Relaxed structures: Ba3SiCl2

In Ba3SiCl2, one Cl atom in 10 was replaced by S, Se or Te. All runs used one cell of 30 atoms, in which the atoms and the lattice relaxed.

S substituting for Cl in Ba3SiCl2 (Immm), 1 in 10, relaxed in r2SCAN:
30
Lattice="-7.1683 -3.2658 -6.9652 -7.1683 -3.2658 6.9652 -9.559 6.5344 0" pbc="T T T"
Ba -7.169 -3.267 -6.957
Ba -14.325 -0.094 -4.768
Ba -9.573 0.008 -4.758
Cl -9.559 -3.268 -4.655
Cl -14.329 3.267 -4.654
Ba -12.042 -3.252 -2.256
Cl -16.714 0.01 -2.322
Cl -11.963 0.011 -2.312
Cl -7.169 0.001 -2.313
Ba -16.733 3.262 -2.21
Ba -11.948 3.268 -2.203
Si -9.581 -3.292 -0.043
Ba -19.117 0.002 -0.013
Ba -14.337 0.003 0.008
Si -14.328 3.241 -0.02
Si -9.568 3.295 -0.02
Si -14.337 -3.265 0.07
Ba -9.465 -0.003 0.089
Ba -4.873 0.004 0.089
Ba -11.933 -3.272 2.207
Ba -7.181 -3.17 2.197
Ba -11.948 3.268 2.185
Cl -16.736 0.003 2.311
Cl -11.947 0.004 2.31
S -7.169 0.001 2.351
Cl -14.351 3.26 4.643
Cl -9.543 -3.276 4.654
Ba -9.463 -0.012 4.709
Ba -14.331 0.008 4.755
Si -11.924 0.028 6.923

S substituting for Cl in Ba3SiCl2 (Immm), 1 in 10, relaxed in PBEsol (doubtful: it relaxed to a cell whose proportions differ from the given one's by over 8%):
30
Lattice="-7.0016 -3.2088 -6.8179 -7.0016 -3.2088 6.8179 -9.3414 6.4308 0" pbc="T T T"
Ba -7.002 -3.206 -6.81
Cl -9.339 -3.21 -4.557
Ba -13.994 -0.081 -4.621
Ba -9.35 0.012 -4.606
Cl -14 3.221 -4.557
Ba -11.751 -3.193 -2.253
Cl -16.331 0.016 -2.27
Cl -11.682 0.017 -2.255
Cl -7.003 0.004 -2.269
Ba -16.35 3.214 -2.213
Ba -11.674 3.219 -2.201
Si -9.363 -3.229 -0.039
Ba -18.676 0.01 -0.009
Ba -14.007 0.005 0.008
Si -14.001 3.191 -0.018
Si -9.348 3.248 -0.018
Si -14.005 -3.205 0.066
Ba -9.254 0.005 0.074
Ba -4.753 0.003 0.074
Ba -11.658 -3.213 2.212
Ba -7.014 -3.12 2.197
Ba -11.674 3.219 2.189
Cl -16.35 0.009 2.261
Cl -11.669 0.009 2.261
S -7.003 0.004 2.295
Cl -14.019 3.213 4.548
Cl -9.327 -3.218 4.563
Ba -14 0.016 4.605
Ba -9.257 -0.008 4.565
Si -11.646 0.028 6.779

Se substituting for Cl in Ba3SiCl2 (Immm), 1 in 10, relaxed in r2SCAN:
30
Lattice="-7.1819 -3.2736 -7.0002 -7.1819 -3.2736 7.0002 -9.5759 6.5473 0" pbc="T T T"
Ba -14.361 -0.028 -4.802
Ba -9.593 -0.001 -4.785
Cl -9.57 -3.28 -4.677
Cl -14.358 3.292 -4.681
Cl -16.756 0.012 -2.334
Cl -11.981 0.01 -2.325
Cl -7.182 0 -2.323
Ba -12.036 -3.266 -2.226
Ba -7.19 -3.276 -2.209
Ba -11.97 3.274 -2.215
Ba -14.365 -6.539 0
Si -9.59 -3.304 -0.03
Si -19.137 -3.243 -0.03
Ba -19.152 0 -0.018
Ba -14.363 -0.008 0
Si -14.348 3.233 -0.031
Si -9.591 3.315 -0.031
Si -14.364 -3.273 0.084
Ba -9.522 0 0.055
Ba -4.841 0 0.055
Ba -11.952 -3.272 2.215
Ba -7.184 -3.246 2.198
Ba -11.97 3.274 2.181
Cl -16.763 -0.018 2.319
Cl -11.975 0.007 2.324
Se -7.182 0 2.379
Cl -9.564 -3.283 4.675
Cl -14.365 3.262 4.666
Ba -14.356 0.003 4.792
Ba -9.51 -0.008 4.774

Se substituting for Cl in Ba3SiCl2 (Immm), 1 in 10, relaxed in PBEsol (doubtful: it relaxed to a cell whose proportions differ from the given one's by over 8%):
30
Lattice="-7.0151 -3.2177 -6.8517 -7.0151 -3.2177 6.8517 -9.3581 6.4456 0" pbc="T T T"
Ba -14.033 -0.015 -4.651
Cl -9.35 -3.224 -4.577
Ba -9.371 0.001 -4.633
Cl -14.031 3.249 -4.583
Cl -16.375 0.017 -2.28
Cl -11.708 0.015 -2.273
Cl -7.016 0.003 -2.281
Ba -11.742 -3.208 -2.22
Ba -7.022 -3.221 -2.21
Ba -11.696 3.226 -2.215
Ba -14.03 -6.425 0
Si -18.697 -3.188 -0.024
Si -9.366 -3.241 -0.024
Ba -18.711 0.008 -0.01
Ba -14.033 -0.004 0
Ba -9.314 0.007 0.038
Ba -4.719 -0.001 0.038
Si -14.019 3.186 -0.03
Si -9.372 3.266 -0.03
Si -14.032 -3.215 0.078
Ba -11.677 -3.212 2.218
Ba -7.015 -3.197 2.201
Ba -11.696 3.226 2.185
Cl -16.375 -0.015 2.269
Cl -11.698 0.013 2.274
Se -7.016 0.003 2.317
Cl -9.34 -3.227 4.578
Ba -14.026 0.009 4.641
Ba -9.306 -0.003 4.632
Cl -14.032 3.217 4.571

Te substituting for Cl in Ba3SiCl2 (Immm), 1 in 10, relaxed in r2SCAN:
30
Lattice="-7.2032 -3.288 -7.0696 -7.2032 -3.288 7.0696 -9.6034 6.5742 0" pbc="T T T"
Ba -14.425 0.09 -4.865
Ba -9.627 -0.022 -4.839
Cl -9.58 -3.303 -4.721
Cl -14.407 3.347 -4.733
Cl -16.833 0.018 -2.355
Cl -12.012 0.009 -2.355
Cl -7.203 -0.001 -2.348
Ba -12.015 -3.291 -2.174
Ba -7.214 -3.283 -2.206
Ba -12.005 3.287 -2.238
Si -14.379 3.219 -0.05
Si -9.63 3.354 -0.05
Ba -14.404 -6.551 -0.017
Si -19.215 -3.254 -0.005
Si -9.597 -3.323 -0.005
Ba -19.208 -0.001 -0.023
Ba -14.408 -0.026 -0.017
Ba -9.622 0.007 -0.006
Ba -4.784 -0.008 -0.006
Si -14.406 -3.288 0.103
Ba -11.982 -3.267 2.231
Ba -16.787 3.195 2.205
Ba -12.005 3.287 2.177
Cl -16.805 -0.062 2.337
Cl -12.029 0.014 2.349
Te -7.203 -0.001 2.422
Cl -9.597 -3.298 4.715
Cl -14.379 3.267 4.715
Ba -14.395 -0.006 4.863
Ba -9.594 0.002 4.896

Te substituting for Cl in Ba3SiCl2 (Immm), 1 in 10, relaxed in PBEsol (doubtful: it relaxed to a cell whose proportions differ from the given one's by over 8%):
30
Lattice="-7.0357 -3.2325 -6.914 -7.0357 -3.2325 6.914 -9.3841 6.472 0" pbc="T T T"
Ba -9.403 -0.022 -4.684
Ba -14.1 0.099 -4.702
Cl -9.359 -3.249 -4.616
Cl -14.08 3.307 -4.627
Cl -16.449 0.023 -2.298
Cl -11.75 0.014 -2.31
Cl -7.037 0.002 -2.305
Ba -11.718 -3.235 -2.164
Ba -7.042 -3.226 -2.204
Ba -11.729 3.238 -2.241
Ba -14.068 -6.44 -0.017
Si -9.365 -3.258 0.006
Si -18.78 -3.203 0.006
Ba -18.764 0.006 -0.008
Ba -14.077 -0.021 -0.017
Ba -9.416 0.014 -0.024
Ba -4.658 -0.01 -0.024
Si -14.047 3.178 -0.048
Si -9.411 3.298 -0.048
Si -14.072 -3.23 0.092
Ba -11.706 -3.206 2.23
Ba -16.393 3.145 2.212
Ba -11.729 3.238 2.18
Cl -16.413 -0.063 2.287
Cl -11.75 0.02 2.298
Te -7.037 0.002 2.349
Cl -9.359 -3.242 4.604
Cl -14.044 3.221 4.616
Ba -14.067 -0.002 4.71
Ba -9.391 0.007 4.75
